Relaxed point defects in AlIn3As4 (R3m)

Each is one defect in a periodic cell, named by the atoms that it adds and removes. Nearby atoms may have rearranged, and its site needn't be the most stable one. Unless it was free, the lattice is the bulk crystal's, which may come from another functional.

One As vacancy (Al7As27In21, charge +3), relaxed in r2SCAN:
55
Lattice="-10.6014 -3.6724 0 -8.4811 7.3449 0 -2.1203 -1.2241 -13.8754" pbc="T T T"
Al -14.835 -1.229 -13.865
Al -10.606 -1.233 -13.867
Al -10.605 6.118 -13.86
Al -8.484 2.443 -13.845
As -14.85 -1.247 -11.413
As -10.632 -1.199 -11.416
As -6.374 -1.143 -11.413
As -17.03 2.412 -11.417
As -12.653 2.435 -11.409
As -8.483 2.454 -11.387
As -10.576 6.137 -11.407
In -14.842 3.685 -11.049
In -10.601 -3.607 -10.495
In -16.938 -0.029 -10.504
In -12.765 -0.007 -10.509
In -8.534 0.016 -10.502
In -4.196 -0.01 -10.502
In -10.565 3.727 -10.486
As -10.636 -3.699 -7.861
As -12.682 0.033 -7.875
As -8.451 0.008 -7.865
As -4.304 0.021 -7.869
As -10.567 3.627 -7.854
As -6.376 3.686 -7.864
In -12.757 -2.429 -6.918
In -10.57 1.218 -6.846
In -6.385 1.244 -6.834
In -8.462 4.897 -6.847
In -8.888 -2.226 -6.684
In -14.828 0.783 -6.695
In -12.311 5.127 -6.704
As -12.733 -2.456 -4.288
As -8.457 -2.49 -4.18
As -14.84 1.246 -4.185
As -10.574 1.178 -4.244
As -6.358 1.25 -4.239
As -12.758 4.863 -4.194
As -8.532 4.877 -4.244
In -10.619 -1.254 -3.303
In -6.361 -1.168 -3.308
In -17.022 2.395 -3.305
In -12.657 2.41 -3.304
In -8.482 2.447 -3.304
In -4.215 2.44 -3.304
In -10.619 6.146 -3.303
As -10.608 -1.243 -0.672
As -6.365 -1.232 -0.67
As -16.983 2.428 -0.675
As -12.72 2.44 -0.664
As -8.474 2.432 -0.673
As -4.243 2.461 -0.674
As -10.613 6.116 -0.664
Al -4.243 0.027 -0.007
Al -14.861 3.658 -0.02
Al -10.578 3.661 -0.007

One As vacancy (Al7As27In21, charge -3), relaxed in r2SCAN:
55
Lattice="-10.6014 -3.6724 0 -8.4811 7.3449 0 -2.1203 -1.2241 -13.8754" pbc="T T T"
Al -14.836 -1.221 -13.822
Al -10.603 -1.213 -13.813
Al -6.364 -1.223 -13.849
Al -2.135 -1.225 -13.821
Al -16.958 2.466 -13.756
Al -12.737 2.473 -13.76
Al -8.472 2.45 -13.818
As -14.841 -1.196 -11.371
As -10.625 -1.189 -11.357
As -6.363 -1.225 -11.43
As -8.448 2.474 -11.37
As -10.633 6.12 -11.383
As -16.861 2.554 -11.316
As -12.857 2.561 -11.314
In -10.606 -3.688 -10.462
In -10.618 3.641 -10.467
In -8.439 0.014 -10.439
In -4.28 0.026 -10.43
In -16.943 0.1 -10.393
In -12.736 0.102 -10.416
In -14.853 3.922 -9.862
As -10.713 -3.641 -7.829
As -8.403 -0.254 -7.8
As -4.289 -0.234 -7.793
As -12.941 0.152 -7.764
As -10.52 3.551 -7.84
As -16.784 0.104 -7.746
In -8.176 -2.986 -7.261
In -12.995 4.374 -7.188
In -12.877 -2.402 -6.951
In -10.569 1.06 -6.979
In -6.347 1.219 -6.979
In -8.45 4.885 -6.976
In -14.844 1.992 -6.819
As -8.466 -2.477 -4.447
As -12.712 4.877 -4.411
As -12.72 -2.45 -4.287
As -10.609 1.218 -4.293
As -6.357 1.197 -4.291
As -8.451 4.9 -4.289
As -14.844 1.223 -4.225
In -6.358 -1.291 -3.399
In -10.54 -1.239 -3.393
In -8.47 2.452 -3.361
In -10.617 6.09 -3.393
In -4.24 2.448 -3.346
In -16.936 2.507 -3.315
In -12.729 2.493 -3.324
As -10.6 -1.233 -0.699
As -6.376 -1.231 -0.705
As -4.244 2.444 -0.687
As -12.721 2.455 -0.654
As -8.495 2.457 -0.669
As -10.611 6.117 -0.708
As -16.971 2.456 -0.646

One As vacancy (Al7As27In21, charge +1), relaxed in r2SCAN:
55
Lattice="-10.6014 -3.6724 0 -8.4811 7.3449 0 -2.1203 -1.2241 -13.8754" pbc="T T T"
Al -14.835 -1.23 -13.858
Al -10.606 -1.222 -13.84
Al -2.124 -1.218 -13.845
Al -16.969 2.447 -13.845
Al -8.482 2.449 -13.817
As -14.838 -1.238 -11.402
As -10.607 -1.206 -11.384
As -6.353 -1.152 -11.41
As -17.033 2.418 -11.369
As -12.648 2.431 -11.4
As -8.471 2.448 -11.355
As -10.595 6.126 -11.38
In -14.835 3.68 -10.926
In -12.735 -0.006 -10.453
In -10.624 -3.623 -10.407
In -16.93 -0.024 -10.428
In -8.495 0.009 -10.426
In -4.208 0.013 -10.425
In -10.562 3.706 -10.406
As -10.471 -3.563 -7.785
As -8.353 -0.073 -7.799
As -4.27 -0.085 -7.801
As -12.801 0.059 -7.821
As -10.721 3.599 -7.786
As -6.36 3.784 -7.803
In -8.064 -2.606 -6.912
In -12.742 -2.449 -6.88
In -10.549 1.111 -6.895
In -6.296 1.3 -6.865
In -14.858 1.414 -6.853
In -13.092 4.693 -6.942
In -8.591 4.961 -6.92
As -8.463 -2.467 -4.283
As -12.746 -2.446 -4.257
As -10.611 1.213 -4.262
As -12.772 4.868 -4.299
As -8.496 4.89 -4.274
As -14.865 1.248 -4.229
As -6.375 1.211 -4.241
In -10.599 -1.228 -3.366
In -10.62 6.109 -3.385
In -6.367 -1.242 -3.303
In -16.989 2.466 -3.303
In -12.724 2.454 -3.317
In -8.489 2.455 -3.334
In -4.264 2.453 -3.341
As -10.596 -1.238 -0.697
As -6.366 -1.228 -0.657
As -16.979 2.439 -0.653
As -12.726 2.445 -0.661
As -8.48 2.445 -0.672
As -4.248 2.465 -0.684
As -10.617 6.115 -0.708
Al -4.238 0.021 -0.005
Al -10.593 3.676 0.001

One As vacancy (Al7As27In21, charge -1), relaxed in r2SCAN:
55
Lattice="-10.6014 -3.6724 0 -8.4811 7.3449 0 -2.1203 -1.2241 -13.8754" pbc="T T T"
Al -14.82 -1.199 -13.856
Al -6.327 -1.23 -13.855
Al -12.707 2.472 -13.871
Al -10.578 -1.206 -13.821
Al -8.445 2.435 -13.803
Al -10.587 6.118 -13.83
Al -16.871 2.503 -13.695
As -10.583 -1.194 -11.359
As -6.296 -1.213 -11.41
As -14.816 -1.145 -11.41
As -8.392 2.422 -11.356
As -12.678 2.485 -11.425
As -10.581 6.126 -11.376
As -16.759 2.598 -11.186
In -4.216 0.095 -10.491
In -10.522 3.645 -10.485
In -10.56 -3.657 -10.432
In -8.407 -0.036 -10.394
In -16.923 0.089 -10.424
In -12.698 0.071 -10.429
In -14.5 3.861 -10.075
As -4.248 -0.029 -7.865
As -10.621 3.513 -7.854
As -10.675 -3.587 -7.793
As -8.4 -0.336 -7.752
As -12.987 0.223 -7.787
As -6.448 3.674 -7.792
In -13.018 4.666 -7.488
In -8.235 -2.992 -6.85
In -12.833 -2.299 -6.906
In -10.587 1.026 -6.939
In -6.383 1.174 -6.919
In -8.613 4.931 -6.934
In -15.203 1.683 -6.845
As -12.828 4.836 -4.61
As -12.763 -2.45 -4.274
As -10.643 1.208 -4.28
As -6.385 1.183 -4.265
As -8.487 4.893 -4.267
As -8.518 -2.478 -4.233
As -14.905 1.213 -4.231
In -10.696 6.058 -3.492
In -6.341 -1.29 -3.372
In -8.5 2.436 -3.359
In -12.778 2.503 -3.398
In -10.627 -1.222 -3.329
In -4.278 2.437 -3.333
In -16.967 2.468 -3.216
As -10.604 6.113 -0.78
As -10.586 -1.226 -0.666
As -6.335 -1.226 -0.683
As -4.22 2.445 -0.677
As -12.711 2.474 -0.708
As -8.463 2.456 -0.686
As -16.914 2.456 -0.555

One As vacancy (Al7As27In21, charge +2, atomic moments summing to 0.4 μB), relaxed in r2SCAN:
55
Lattice="-10.6014 -3.6724 0 -8.4811 7.3449 0 -2.1203 -1.2241 -13.8754" pbc="T T T"
Al -14.838 -1.232 -13.861
Al -2.127 -1.222 -13.852
Al -16.981 2.44 -13.872
Al -10.612 -1.224 -13.849
Al -8.487 2.44 -13.832
As -14.851 -1.24 -11.406
As -10.625 -1.204 -11.395
As -6.375 -1.15 -11.412
As -17.044 2.411 -11.398
As -12.664 2.424 -11.405
As -8.486 2.435 -11.375
As -10.593 6.128 -11.397
In -14.852 3.678 -10.988
In -10.624 -3.621 -10.454
In -16.952 -0.03 -10.471
In -12.754 -0.013 -10.467
In -4.21 -0.002 -10.48
In -10.572 3.71 -10.467
In -8.521 0.005 -10.44
As -10.615 -3.627 -7.829
As -8.39 -0.104 -7.815
As -4.277 0.014 -7.848
As -12.793 0.091 -7.837
As -10.589 3.55 -7.838
As -6.384 3.72 -7.843
In -12.762 -2.377 -6.888
In -10.555 1.091 -6.87
In -8.525 4.931 -6.901
In -8.411 -2.571 -6.845
In -14.914 1.266 -6.817
In -6.362 1.27 -6.85
In -12.427 5.028 -6.747
As -12.736 -2.449 -4.27
As -10.587 1.199 -4.256
As -8.503 4.894 -4.271
As -8.469 -2.484 -4.229
As -14.862 1.247 -4.216
As -6.37 1.233 -4.242
As -12.759 4.864 -4.194
In -10.607 -1.234 -3.338
In -6.387 -1.199 -3.305
In -16.996 2.436 -3.288
In -12.699 2.405 -3.309
In -4.239 2.444 -3.334
In -8.486 2.465 -3.323
In -10.599 6.132 -3.333
As -10.604 -1.24 -0.685
As -6.372 -1.227 -0.663
As -16.986 2.43 -0.652
As -12.727 2.439 -0.662
As -8.484 2.44 -0.677
As -4.248 2.463 -0.686
As -10.614 6.118 -0.681
Al -4.244 0.024 -0.006
Al -10.59 3.668 -0.002

One As vacancy (Al7As27In21, charge -2, atomic moments summing to 0.5 μB), relaxed in r2SCAN:
55
Lattice="-10.6014 -3.6724 0 -8.4811 7.3449 0 -2.1203 -1.2241 -13.8754" pbc="T T T"
Al -14.829 -1.208 -13.837
Al -10.589 -1.205 -13.816
Al -6.343 -1.224 -13.85
Al -8.457 2.442 -13.812
Al -12.718 2.473 -13.823
Al -10.6 6.122 -13.825
Al -16.916 2.484 -13.735
As -14.831 -1.172 -11.388
As -10.607 -1.187 -11.358
As -6.325 -1.22 -11.418
As -8.424 2.443 -11.364
As -12.772 2.529 -11.38
As -10.607 6.124 -11.38
As -16.827 2.572 -11.263
In -4.247 0.06 -10.453
In -10.574 3.643 -10.479
In -10.588 -3.666 -10.448
In -8.42 -0.017 -10.422
In -16.94 0.093 -10.413
In -12.72 0.096 -10.431
In -14.684 3.875 -9.971
As -10.689 -3.606 -7.811
As -8.389 -0.298 -7.779
As -4.254 -0.155 -7.822
As -12.959 0.201 -7.781
As -10.578 3.529 -7.85
As -6.316 3.728 -7.77
In -13.056 4.484 -7.327
In -8.206 -2.976 -7.013
In -10.568 1.042 -6.961
In -6.346 1.191 -6.951
In -8.54 4.908 -6.958
In -12.858 -2.343 -6.929
In -15.037 1.84 -6.849
As -12.761 4.859 -4.498
As -8.489 -2.473 -4.324
As -12.74 -2.449 -4.281
As -10.622 1.21 -4.29
As -6.368 1.188 -4.28
As -8.469 4.898 -4.28
As -14.87 1.224 -4.234
In -6.339 -1.288 -3.376
In -10.587 -1.229 -3.355
In -8.481 2.444 -3.366
In -12.747 2.498 -3.361
In -10.654 6.075 -3.434
In -4.257 2.446 -3.344
In -16.952 2.482 -3.266
As -10.591 -1.225 -0.68
As -6.354 -1.226 -0.689
As -4.23 2.448 -0.685
As -12.714 2.464 -0.683
As -8.476 2.458 -0.684
As -10.604 6.118 -0.74
As -16.944 2.455 -0.603

One As vacancy (Al7As27In21, charge -4, atomic moments summing to 0.6 μB), relaxed in r2SCAN:
55
Lattice="-10.6014 -3.6724 0 -8.4811 7.3449 0 -2.1203 -1.2241 -13.8754" pbc="T T T"
Al -14.847 -1.22 -13.808
Al -10.599 -1.224 -13.808
Al -6.36 -1.228 -13.796
Al -16.972 2.449 -13.774
Al -8.479 2.446 -13.821
Al -12.728 2.455 -13.777
Al -10.609 6.118 -13.81
As -6.356 -1.292 -11.375
As -14.843 -1.199 -11.365
As -10.607 -1.209 -11.361
As -8.472 2.467 -11.376
As -10.619 6.123 -11.372
As -16.877 2.527 -11.345
As -12.84 2.526 -11.342
In -10.587 -3.696 -10.425
In -8.426 0.006 -10.436
In -4.282 0.018 -10.42
In -16.962 0.082 -10.404
In -12.71 0.078 -10.416
In -10.638 3.643 -10.44
In -14.859 3.781 -9.806
As -10.588 -3.626 -7.792
As -8.45 -0.185 -7.8
As -4.234 -0.178 -7.789
As -16.846 0.057 -7.766
As -12.867 0.108 -7.777
As -10.65 3.67 -7.811
In -8.015 -2.88 -7.196
In -13.2 4.476 -7.147
In -12.779 -2.411 -6.966
In -10.571 1.17 -6.998
In -6.342 1.201 -7.003
In -14.861 1.915 -7.008
In -8.483 4.887 -7
As -8.472 -2.453 -4.4
As -12.712 4.895 -4.374
As -12.723 -2.449 -4.281
As -14.844 1.222 -4.32
As -10.617 1.222 -4.299
As -6.351 1.194 -4.3
As -8.459 4.901 -4.301
In -6.354 -1.279 -3.369
In -10.555 -1.234 -3.373
In -8.467 2.447 -3.381
In -16.923 2.492 -3.356
In -12.749 2.487 -3.351
In -4.244 2.477 -3.353
In -10.612 6.096 -3.367
As -10.608 -1.227 -0.68
As -6.368 -1.231 -0.684
As -16.978 2.444 -0.679
As -12.728 2.447 -0.673
As -8.488 2.441 -0.689
As -4.248 2.435 -0.678
As -10.607 6.118 -0.682

One Al vacancy (Al6As28In21, charge -3), loosely relaxed in r2SCAN:
55
Lattice="-10.6014 -3.6724 0 -8.4811 7.3449 0 -2.1203 -1.2241 -13.8754" pbc="T T T"
Al -6.382 -1.331 -13.871
Al -14.778 -1.227 -13.865
Al -10.691 -1.179 -13.867
Al -16.981 2.377 -13.867
Al -12.757 2.495 -13.87
Al -8.385 2.476 -13.868
As -10.609 6.152 -11.82
As -14.85 -1.227 -11.384
As -10.596 -1.229 -11.388
As -6.357 -1.2 -11.39
As -16.977 2.464 -11.39
As -12.705 2.465 -11.388
As -8.506 2.459 -11.386
In -10.598 3.869 -10.553
In -10.741 -3.74 -10.542
In -4.103 -0.062 -10.54
In -16.967 0.01 -10.48
In -12.713 0.016 -10.486
In -8.482 0.014 -10.464
In -14.844 3.689 -10.489
As -10.608 -3.676 -7.866
As -4.233 0.007 -7.862
As -10.599 3.69 -7.873
As -12.717 -0.012 -7.829
As -8.484 -0.005 -7.813
As -14.849 3.672 -7.831
As -6.377 3.679 -7.82
In -12.709 -2.458 -6.868
In -8.492 -2.456 -6.871
In -14.832 1.224 -6.898
In -6.347 1.229 -6.893
In -10.6 1.257 -6.904
In -12.712 4.912 -6.906
In -8.495 4.92 -6.861
As -14.845 1.206 -4.268
As -10.595 1.207 -4.272
As -6.362 1.211 -4.253
As -12.729 4.894 -4.275
As -12.695 -2.479 -4.234
As -8.52 -2.481 -4.234
As -8.487 4.918 -4.227
In -6.384 -1.247 -3.309
In -12.712 2.446 -3.327
In -4.212 2.433 -3.308
In -8.483 2.466 -3.306
In -10.603 -1.205 -3.187
In -16.934 2.426 -3.194
In -10.628 6.103 -3.193
As -6.44 -1.248 -0.661
As -12.717 2.435 -0.677
As -4.207 2.376 -0.66
As -8.459 2.495 -0.657
As -10.606 -1.254 -0.578
As -16.952 2.422 -0.591
As -10.621 6.117 -0.59

One Al vacancy (Al6As28In21, charge -2, atomic moments summing to 0.5 μB), relaxed in r2SCAN:
55
Lattice="-10.6014 -3.6724 0 -8.4811 7.3449 0 -2.1203 -1.2241 -13.8754" pbc="T T T"
Al -14.786 -1.24 -13.873
Al -12.769 2.497 -13.861
Al -16.935 2.434 -13.834
Al -8.422 2.423 -13.819
As -10.55 6.119 -11.829
As -14.826 -1.236 -11.401
As -10.596 -1.231 -11.402
As -6.359 -1.221 -11.405
As -8.499 2.442 -11.358
As -16.952 2.454 -11.372
As -12.693 2.46 -11.387
In -4.115 -0.076 -10.595
In -10.698 -3.738 -10.55
In -16.95 -0.011 -10.472
In -12.703 0.013 -10.472
In -8.479 -0.007 -10.451
In -14.82 3.681 -10.47
In -10.591 3.855 -10.537
As -10.612 -3.682 -7.874
As -4.218 -0.009 -7.905
As -10.601 3.691 -7.869
As -12.728 -0.011 -7.817
As -8.484 -0.007 -7.811
As -14.85 3.672 -7.822
As -6.371 3.674 -7.816
In -12.712 -2.464 -6.874
In -8.501 -2.459 -6.881
In -14.841 1.231 -6.871
In -6.33 1.216 -6.91
In -10.605 1.259 -6.913
In -12.713 4.916 -6.904
In -8.494 4.917 -6.867
As -10.602 1.235 -4.282
As -6.362 1.214 -4.261
As -12.736 4.907 -4.274
As -12.706 -2.466 -4.233
As -8.532 -2.445 -4.239
As -14.865 1.222 -4.227
As -8.514 4.924 -4.224
In -6.384 -1.235 -3.308
In -4.225 2.437 -3.296
In -12.717 2.464 -3.321
In -8.48 2.469 -3.309
In -10.62 -1.172 -3.208
In -16.989 2.472 -3.23
In -10.642 6.123 -3.185
As -6.465 -1.223 -0.657
As -12.723 2.422 -0.673
As -8.477 2.501 -0.654
As -10.613 -1.246 -0.614
As -16.846 2.378 -0.603
As -4.218 2.375 -0.646
As -10.637 6.117 -0.587
Al -4.277 -0.118 -0.002
Al -8.595 0.049 -0.001

One In vacancy (Al7As28In20, charge -3), relaxed in r2SCAN:
55
Lattice="-10.6014 -3.6724 0 -8.4811 7.3449 0 -2.1203 -1.2241 -13.8754" pbc="T T T"
Al -14.841 -1.232 -13.823
Al -10.596 -1.23 -13.824
Al -6.357 -1.235 -13.801
Al -16.946 2.449 -13.815
Al -8.483 2.449 -13.821
Al -12.729 2.452 -13.801
Al -10.604 6.114 -13.808
As -14.838 -1.247 -11.372
As -10.602 -1.226 -11.372
As -6.333 -1.231 -11.357
As -16.953 2.457 -11.368
As -12.722 2.481 -11.357
As -8.496 2.456 -11.372
As -10.637 6.105 -11.362
In -10.621 -3.689 -10.423
In -16.952 0.002 -10.429
In -12.726 0.028 -10.427
In -8.456 0.002 -10.419
In -4.235 0.015 -10.269
In -14.848 3.68 -10.293
In -10.589 3.674 -10.288
As -10.615 -3.699 -7.789
As -12.726 -0.004 -7.794
As -8.488 0.004 -7.785
As -6.347 3.661 -7.796
As -4.237 -0.405 -7.681
As -14.538 3.879 -7.703
As -10.929 3.862 -7.704
In -12.853 -2.509 -6.982
In -8.382 -2.521 -6.986
In -6.209 1.152 -6.984
In -14.842 1.39 -6.991
In -10.598 1.377 -6.987
In -8.595 4.795 -6.986
As -12.727 4.907 -4.602
As -12.721 -2.474 -4.295
As -8.46 -2.428 -4.298
As -14.815 1.244 -4.301
As -10.637 1.244 -4.297
As -6.362 1.203 -4.294
As -8.502 4.91 -4.299
In -6.233 -1.279 -3.385
In -10.599 -1.211 -3.385
In -16.955 2.461 -3.382
In -8.481 2.456 -3.381
In -4.234 2.463 -3.382
In -12.72 2.611 -3.383
In -10.718 6.057 -3.388
As -10.605 -1.237 -0.696
As -6.362 -1.234 -0.69
As -16.966 2.443 -0.691
As -12.723 2.437 -0.691
As -8.491 2.44 -0.69
As -4.247 2.436 -0.691
As -10.608 6.111 -0.691

One In vacancy (Al7As28In20, charge -2, atomic moments summing to 0.6 μB), relaxed in r2SCAN:
55
Lattice="-10.6014 -3.6724 0 -8.4811 7.3449 0 -2.1203 -1.2241 -13.8754" pbc="T T T"
Al -14.844 -1.235 -13.829
Al -10.593 -1.23 -13.834
Al -6.359 -1.235 -13.811
Al -16.945 2.446 -13.817
Al -12.73 2.451 -13.809
Al -8.488 2.453 -13.825
Al -10.604 6.114 -13.837
As -14.839 -1.244 -11.37
As -10.601 -1.225 -11.377
As -6.349 -1.234 -11.363
As -16.95 2.453 -11.366
As -12.737 2.482 -11.361
As -8.506 2.463 -11.367
As -10.623 6.117 -11.391
In -10.612 -3.685 -10.437
In -16.958 0 -10.434
In -12.722 0.029 -10.441
In -8.464 0.01 -10.428
In -4.233 -0.003 -10.333
In -14.855 3.684 -10.296
In -10.612 3.698 -10.333
As -10.573 -3.703 -7.799
As -12.765 -0.009 -7.803
As -8.521 0.027 -7.789
As -6.338 3.629 -7.796
As -4.204 -0.364 -7.726
As -14.515 3.903 -7.708
As -10.915 3.88 -7.729
In -8.369 -2.51 -6.964
In -14.865 1.402 -6.964
In -8.583 4.801 -6.96
In -12.786 -2.53 -6.94
In -6.259 1.116 -6.929
In -10.662 1.356 -6.93
As -12.718 4.902 -4.62
As -12.717 -2.482 -4.278
As -8.454 -2.426 -4.292
As -14.812 1.249 -4.294
As -10.641 1.248 -4.272
As -6.35 1.189 -4.27
As -8.497 4.91 -4.292
In -6.224 -1.3 -3.376
In -10.595 -1.217 -3.377
In -16.952 2.461 -3.377
In -8.476 2.456 -3.376
In -4.228 2.467 -3.374
In -12.727 2.622 -3.37
In -10.722 6.04 -3.381
As -10.605 -1.234 -0.697
As -6.359 -1.24 -0.689
As -16.964 2.443 -0.694
As -12.723 2.435 -0.686
As -8.491 2.439 -0.691
As -4.251 2.437 -0.688
As -10.61 6.109 -0.693

One interstitial As atom (Al7As29In21, charge +1), loosely relaxed in r2SCAN:
57
Lattice="-10.6014 -3.6724 0 -8.4811 7.3449 0 -2.1203 -1.2241 -13.8754" pbc="T T T"
Al -14.789 -1.43 -13.794
Al -6.408 -1.207 -13.824
Al -2.196 -1.239 -13.82
Al -10.698 -1.091 -13.781
Al -12.451 2.5 -13.831
Al -8.391 2.453 -13.806
As -17.009 2.476 -11.489
As -14.854 -1.191 -11.366
As -10.635 -1.183 -11.353
As -6.378 -1.185 -11.389
As -12.727 2.46 -11.402
As -8.505 2.478 -11.375
As -10.625 6.148 -11.378
In -14.872 3.698 -10.551
In -10.617 -3.643 -10.465
In -16.992 0.05 -10.495
In -8.494 0.035 -10.462
In -12.734 0.039 -10.422
In -4.252 0.026 -10.443
In -10.627 3.713 -10.449
As -14.879 3.657 -7.899
As -6.387 3.699 -7.862
As -10.612 -3.66 -7.837
As -12.746 0.012 -7.799
As -8.477 -0.001 -7.84
As -4.255 0.019 -7.814
As -10.627 3.676 -7.821
In -12.774 4.897 -6.958
In -12.719 -2.436 -6.908
In -8.478 -2.442 -6.927
In -14.873 1.24 -6.92
In -10.59 1.225 -6.942
In -6.372 1.264 -6.935
In -8.502 4.917 -6.928
As -12.729 -2.47 -4.272
As -8.489 -2.456 -4.286
As -14.894 1.186 -4.277
As -10.501 1.167 -4.299
As -6.36 1.237 -4.302
As -12.77 4.904 -4.273
As -8.501 4.897 -4.297
In -12.681 2.337 -3.568
In -16.988 2.466 -3.357
In -10.607 -1.266 -3.319
In -6.426 -1.171 -3.315
In -4.234 2.423 -3.344
In -8.431 2.486 -3.329
In -10.604 6.107 -3.329
As -13.285 3.967 -1.303
As -12.016 2.06 -0.774
As -10.551 -1.282 -0.667
As -17.158 2.402 -0.718
As -4.217 2.447 -0.691
As -8.317 2.5 -0.687
As -10.65 6.133 -0.675
As -6.516 -1.001 -0.642
Al -15.36 3.888 -0.014

One interstitial As atom (Al7As29In21, charge +3), relaxed in r2SCAN:
57
Lattice="-10.6014 -3.6724 0 -8.4811 7.3449 0 -2.1203 -1.2241 -13.8754" pbc="T T T"
Al -14.826 -1.235 -13.824
Al -10.595 -1.225 -13.829
Al -6.357 -1.227 -13.811
Al -16.95 2.438 -13.824
Al -12.714 2.446 -13.822
Al -8.495 2.436 -13.812
Al -10.606 6.105 -13.816
As -14.836 -1.228 -11.389
As -10.596 -1.233 -11.396
As -6.365 -1.204 -11.363
As -16.987 2.425 -11.375
As -12.696 2.445 -11.373
As -8.485 2.444 -11.384
As -10.61 6.117 -11.383
In -14.842 3.668 -10.599
In -10.613 -3.664 -10.493
In -16.957 -0.023 -10.495
In -12.708 -0.008 -10.513
In -8.496 0.011 -10.487
In -4.228 0.012 -10.49
In -10.577 3.688 -10.477
As -10.645 -3.705 -7.86
As -12.656 -0.018 -7.889
As -8.487 0.053 -7.86
As -4.26 0.05 -7.864
As -6.407 3.639 -7.865
As -10.554 3.656 -7.852
As -14.85 3.652 -7.797
In -12.725 -2.436 -6.968
In -8.604 -2.365 -7.02
In -14.827 1.059 -7.045
In -12.601 4.971 -7.026
In -10.599 1.243 -6.916
In -6.365 1.226 -6.908
In -8.463 4.906 -6.911
As -14.872 3.642 -5.169
As -8.467 -2.457 -4.273
As -12.771 -2.4 -4.327
As -14.817 1.221 -4.317
As -10.53 1.184 -4.294
As -6.396 1.27 -4.282
As -12.723 4.872 -4.291
As -8.538 4.877 -4.284
In -10.722 -1.197 -3.254
In -8.491 2.463 -3.262
In -10.527 6.219 -3.275
In -6.344 -1.108 -3.226
In -4.276 2.345 -3.229
In -17.069 2.376 -3.227
In -12.58 2.385 -3.24
As -10.619 6.111 -0.655
As -10.592 -1.253 -0.646
As -6.356 -1.236 -0.621
As -16.964 2.432 -0.619
As -12.715 2.432 -0.628
As -8.489 2.439 -0.641
As -4.244 2.456 -0.622

One interstitial As atom (Al7As29In21, charge -1), loosely relaxed in r2SCAN:
57
Lattice="-10.6014 -3.6724 0 -8.4811 7.3449 0 -2.1203 -1.2241 -13.8754" pbc="T T T"
Al -12.83 2.523 -13.851
Al -14.812 -1.487 -13.759
Al -6.399 -1.259 -13.826
Al -10.707 -1.043 -13.791
Al -8.44 2.446 -13.802
Al -10.562 6.094 -13.811
Al -17.265 2.692 -13.658
As -6.378 -1.232 -11.378
As -12.793 2.46 -11.395
As -8.51 2.459 -11.355
As -14.898 -1.212 -11.332
As -10.668 -1.186 -11.337
As -10.632 6.147 -11.348
As -17.08 2.491 -11.242
In -8.494 0 -10.48
In -10.652 3.688 -10.472
In -17.014 0.018 -10.4
In -12.776 0.039 -10.42
In -4.276 0.016 -10.423
In -14.889 3.682 -10.435
In -10.689 -3.612 -10.33
As -8.413 -0.02 -7.859
As -12.723 0.032 -7.79
As -4.226 0.034 -7.798
As -14.821 3.689 -7.796
As -10.586 3.684 -7.842
As -6.354 3.691 -7.766
As -10.616 -3.625 -7.713
In -10.515 1.216 -6.978
In -12.684 4.936 -6.888
In -8.482 4.921 -6.856
In -12.732 -2.39 -6.819
In -8.441 -2.428 -6.844
In -6.342 1.243 -6.842
In -14.828 1.263 -6.838
As -10.505 1.206 -4.382
As -12.69 4.883 -4.276
As -12.704 -2.435 -4.194
As -8.461 -2.438 -4.212
As -14.85 1.219 -4.201
As -6.343 1.182 -4.209
As -8.458 4.891 -4.222
In -12.651 2.395 -3.409
In -10.575 -1.174 -3.282
In -8.45 2.442 -3.278
In -4.233 2.441 -3.28
In -16.953 2.483 -3.266
In -10.579 6.118 -3.287
In -6.319 -1.271 -3.222
As -11.829 1.674 -0.982
As -13.068 3.842 -0.891
As -10.514 -1.316 -0.624
As -6.536 -1.019 -0.581
As -16.985 2.435 -0.614
As -4.262 2.405 -0.631
As -8.465 2.59 -0.625
As -10.565 6.191 -0.64

One interstitial As atom (Al7As29In21, charge -3), loosely relaxed in r2SCAN:
57
Lattice="-10.6014 -3.6724 0 -8.4811 7.3449 0 -2.1203 -1.2241 -13.8754" pbc="T T T"
Al -14.946 -1.616 -13.862
Al -10.917 -0.892 -13.866
Al -20.771 2.528 -13.854
As -16.946 2.469 -11.451
As -14.87 -1.292 -11.39
As -6.394 -1.225 -11.421
As -10.684 -1.129 -11.393
As -12.74 2.499 -11.444
As -8.485 2.461 -11.431
As -10.503 6.159 -11.392
In -10.544 -3.592 -10.475
In -16.955 0.025 -10.51
In -8.501 0.018 -10.498
In -4.222 -0.05 -10.487
In -12.796 0.062 -10.466
In -14.848 3.688 -10.473
In -10.601 3.701 -10.511
As -10.606 3.666 -7.866
As -10.58 -3.649 -7.824
As -4.239 -0.063 -7.838
As -12.752 0 -7.821
As -8.49 -0.008 -7.847
As -14.841 3.672 -7.83
As -6.361 3.659 -7.85
In -12.738 -2.457 -6.888
In -8.457 -2.437 -6.854
In -14.854 1.238 -6.869
In -10.601 1.231 -6.899
In -6.346 1.206 -6.906
In -8.482 4.902 -6.914
In -12.709 4.853 -6.797
As -6.371 1.148 -4.267
As -10.607 1.205 -4.268
As -8.516 4.897 -4.278
As -12.727 -2.499 -4.249
As -8.452 -2.461 -4.232
As -14.814 1.207 -4.244
As -12.713 4.865 -4.17
In -10.596 -1.243 -3.309
In -16.962 2.417 -3.346
In -8.467 2.444 -3.349
In -4.257 2.418 -3.337
In -6.369 -1.246 -3.078
In -12.696 2.394 -3.117
In -10.57 6.122 -3.084
As -12.731 4.972 -0.991
As -10.603 -1.253 -0.654
As -4.404 2.242 -0.687
As -16.687 2.439 -0.709
As -8.618 2.7 -0.707
As -6.917 -1.018 -0.513
As -12.604 1.925 -0.524
As -10.145 6.416 -0.506
Al -14.528 3.644 -0.06
Al -10.733 3.943 -0.058
Al -4.53 -0.188 -0.008
Al -6.378 3.685 -0.024
